Relaxed structures from a DFT study of the gas-phase abstraction MoF6 + SiH3 → MoF5 + SiH3F

They can include metastable forms and fragments. Learned potentials proposed many of the starting structures.

The products' complex (6 F, 3 H, 1 Mo and 1 Si atoms, doublet), relaxed in ωB97X-D3(BJ):
11
pbc="F F F"
Mo 0.573 0.146 1.361
F -1.081 -0.063 -0.189
F 0.3 -1.643 1.277
F 1.682 0.017 -0.163
F 0.203 1.861 0.905
F -0.617 0.266 2.792
F 1.995 0.305 2.482
Si -0.797 -0.198 -1.822
H -2.151 -0.279 -2.404
H -0.082 1.025 -2.226
H -0.025 -1.437 -2.013
